Relaxed crystal structures

Li11Mn12(BO3)12 (P1), relaxed in r2SCAN+U:
{"group": "P1", "cell": {"a": 8.72, "b": 8.75, "c": 10.301, "alpha": 99.33, "beta": 98.12, "gamma": 108.38}, "sites": [["Li", "1a", 0, 0, 0], ["Li", "1a", 0.032, 0.4436, 0.7578], ["Li", "1a", 0.1569, 0.891, 0.4783], ["Li", "1a", 0.251, 0.2488, 0.2521], ["Li", "1a", 0.2819, 0.6941, 0.0096], ["Li", "1a", 0.4071, 0.1333, 0.7223], ["Li", "1a", 0.5298, 0.9467, 0.2672], ["Li", "1a", 0.6584, 0.3875, 0.9774], ["Li", "1a", 0.7543, 0.7463, 0.7523], ["Li", "1a", 0.775, 0.1897, 0.511], ["Li", "1a", 0.905, 0.6407, 0.2272], ["Mn", "1a", 0.0201, 0.3769, 0.0471], ["Mn", "1a", 0.1243, 0.8308, 0.7715], ["Mn", "1a", 0.1768, 0.2584, 0.5401], ["Mn", "1a", 0.2695, 0.6281, 0.2973], ["Mn", "1a", 0.3754, 0.0802, 0.0246], ["Mn", "1a", 0.4274, 0.4961, 0.7858], ["Mn", "1a", 0.5197, 0.8515, 0.5556], ["Mn", "1a", 0.6185, 0.3315, 0.2755], ["Mn", "1a", 0.6692, 0.7517, 0.0415], ["Mn", "1a", 0.7707, 0.1252, 0.798], ["Mn", "1a", 0.8608, 0.5759, 0.523], ["Mn", "1a", 0.9209, 0.0065, 0.2912], ["B", "1a", 0.1477, 0.1931, 0.8274], ["B", "1a", 0.186, 0.9021, 0.2038], ["B", "1a", 0.2312, 0.6147, 0.5838], ["B", "1a", 0.3965, 0.4451, 0.0776], ["B", "1a", 0.4327, 0.1345, 0.4556], ["B", "1a", 0.479, 0.8538, 0.8249], ["B", "1a", 0.6475, 0.705, 0.3308], ["B", "1a", 0.6942, 0.3974, 0.7107], ["B", "1a", 0.7281, 0.1102, 0.0796], ["B", "1a", 0.89, 0.9422, 0.5732], ["B", "1a", 0.9394, 0.6526, 0.9547], ["B", "1a", 0.9762, 0.3634, 0.3306], ["O", "1a", 0.0117, 0.4813, 0.2538], ["O", "1a", 0.019, 0.1713, 0.8952], ["O", "1a", 0.0452, 0.5643, 0.9417], ["O", "1a", 0.0711, 0.2639, 0.3397], ["O", "1a", 0.0721, 0.8642, 0.2853], ["O", "1a", 0.0968, 0.6008, 0.6423], ["O", "1a", 0.1805, 0.3129, 0.7539], ["O", "1a", 0.1904, 0.0248, 0.1335], ["O", "1a", 0.2422, 0.0932, 0.8351], ["O", "1a", 0.2783, 0.7398, 0.5106], ["O", "1a", 0.2708, 0.4274, 0.1483], ["O", "1a", 0.2935, 0.8156, 0.1923], ["O", "1a", 0.3219, 0.5156, 0.5951], ["O", "1a", 0.3172, 0.1091, 0.5369], ["O", "1a", 0.3566, 0.8483, 0.8954], ["O", "1a", 0.4284, 0.5625, 0.0012], ["O", "1a", 0.4358, 0.2408, 0.3719], ["O", "1a", 0.4897, 0.3446, 0.0852], ["O", "1a", 0.5048, 0.9586, 0.7336], ["O", "1a", 0.5223, 0.7004, 0.4016], ["O", "1a", 0.5413, 0.0469, 0.4577], ["O", "1a", 0.578, 0.7612, 0.8394], ["O", "1a", 0.5743, 0.3508, 0.7863], ["O", "1a", 0.6025, 0.0963, 0.149], ["O", "1a", 0.6811, 0.8183, 0.2518], ["O", "1a", 0.712, 0.5322, 0.6565], ["O", "1a", 0.732, 0.5978, 0.337], ["O", "1a", 0.7596, 0.2239, -0.0014], ["O", "1a", 0.7543, 0.9146, 0.637], ["O", "1a", 0.7981, 0.307, 0.6936], ["O", "1a", 0.8236, 0.0116, 0.0888], ["O", "1a", 0.8228, 0.6124, 0.0334], ["O", "1a", 0.847, 0.3457, 0.3969], ["O", "1a", 0.9254, 0.0647, 0.5039], ["O", "1a", 0.95, 0.7812, 0.8899], ["O", "1a", 0.9838, 0.8443, 0.5856]]}

Li11Mn12(BO3)12 (P1), relaxed in r2SCAN+U:
{"group": "P1", "cell": {"a": 9.003, "b": 9.049, "c": 10.279, "alpha": 89.7, "beta": 91.36, "gamma": 120.28}, "sites": [["Li", "1a", 0.11, 0.058, 0.163], ["Li", "1a", 0.7782, 0.3826, 0.1562], ["Li", "1a", 0.5559, 0.2631, 0.3367], ["Li", "1a", 0.2336, 0.6154, 0.342], ["Li", "1a", 0.8856, 0.9415, 0.3486], ["Li", "1a", 0.5568, 0.2372, 0.8632], ["Li", "1a", 0.2306, 0.5794, 0.8389], ["Li", "1a", 0.9005, 0.9116, 0.8429], ["Li", "1a", 0.4431, 0.7003, 0.5994], ["Li", "1a", 0.1185, 0.0224, 0.6593], ["Li", "1a", 0.7768, 0.3508, 0.6664], ["Mn", "1a", 0.1393, 0.4009, 0.1215], ["Mn", "1a", 0.7641, 0.7125, 0.122], ["Mn", "1a", 0.4277, -0.003, 0.1275], ["Mn", "1a", 0.9087, 0.2819, 0.381], ["Mn", "1a", 0.5558, 0.5913, 0.3725], ["Mn", "1a", 0.2217, 0.9344, 0.3867], ["Mn", "1a", 0.892, 0.5826, 0.8852], ["Mn", "1a", 0.5706, 0.911, 0.8821], ["Mn", "1a", 0.2331, 0.257, 0.8829], ["Mn", "1a", 0.1035, 0.688, 0.6215], ["Mn", "1a", 0.7796, 0.0275, 0.6253], ["Mn", "1a", 0.446, 0.3631, 0.6291], ["B", "1a", 0.444, 0.354, 0.1325], ["B", "1a", 0.1074, 0.715, 0.1352], ["B", "1a", 0.793, 0.0653, 0.1356], ["B", "1a", 0.5561, 0.9253, 0.3778], ["B", "1a", 0.2318, 0.267, 0.377], ["B", "1a", 0.89, 0.6009, 0.3709], ["B", "1a", 0.561, 0.5845, 0.8783], ["B", "1a", 0.2254, 0.9107, 0.8789], ["B", "1a", 0.8994, 0.2535, 0.8752], ["B", "1a", 0.4446, 0.0254, 0.6395], ["B", "1a", 0.113, 0.3628, 0.6323], ["B", "1a", 0.7768, 0.6925, 0.6323], ["O", "1a", 0.2721, 0.2718, 0.0912], ["O", "1a", 0.9374, 0.6207, 0.0951], ["O", "1a", 0.6243, 0.9837, 0.087], ["O", "1a", 0.7285, 0.0183, 0.4124], ["O", "1a", 0.4018, 0.3289, 0.4167], ["O", "1a", 0.0621, 0.6721, 0.4113], ["O", "1a", 0.7355, 0.6882, 0.912], ["O", "1a", 0.3928, -0.0055, 0.9356], ["O", "1a", 0.0709, 0.3551, 0.9131], ["O", "1a", 0.2762, 0.9495, 0.5909], ["O", "1a", 0.9407, 0.2895, 0.5927], ["O", "1a", 0.6073, 0.6199, 0.5904], ["O", "1a", 0.523, 0.5236, 0.1692], ["O", "1a", 0.1822, 0.8931, 0.157], ["O", "1a", 0.8757, 0.2362, 0.1677], ["O", "1a", 0.4756, 0.0107, 0.3202], ["O", "1a", 0.1729, 0.3784, 0.3492], ["O", "1a", 0.8241, 0.7069, 0.3452], ["O", "1a", 0.497, 0.4131, 0.8483], ["O", "1a", 0.1523, 0.7417, 0.8435], ["O", "1a", 0.8335, 0.0823, 0.8436], ["O", "1a", 0.5172, 0.9257, 0.6702], ["O", "1a", 0.1817, 0.2598, 0.6622], ["O", "1a", 0.8452, 0.589, 0.6641], ["O", "1a", 0.21, 0.6479, 0.1561], ["O", "1a", 0.8709, 0.9701, 0.1505], ["O", "1a", 0.5288, 0.2639, 0.1421], ["O", "1a", 0.792, 0.427, 0.3544], ["O", "1a", 0.4604, 0.7555, 0.4025], ["O", "1a", 0.1252, 0.0936, 0.3609], ["O", "1a", 0.7974, 0.3255, 0.8638], ["O", "1a", 0.4587, 0.654, 0.8753], ["O", "1a", 0.1438, 0.0004, 0.8544], ["O", "1a", 0.2112, 0.537, 0.6455], ["O", "1a", 0.8772, 0.8672, 0.6467], ["O", "1a", 0.5364, 0.1976, 0.6601]]}
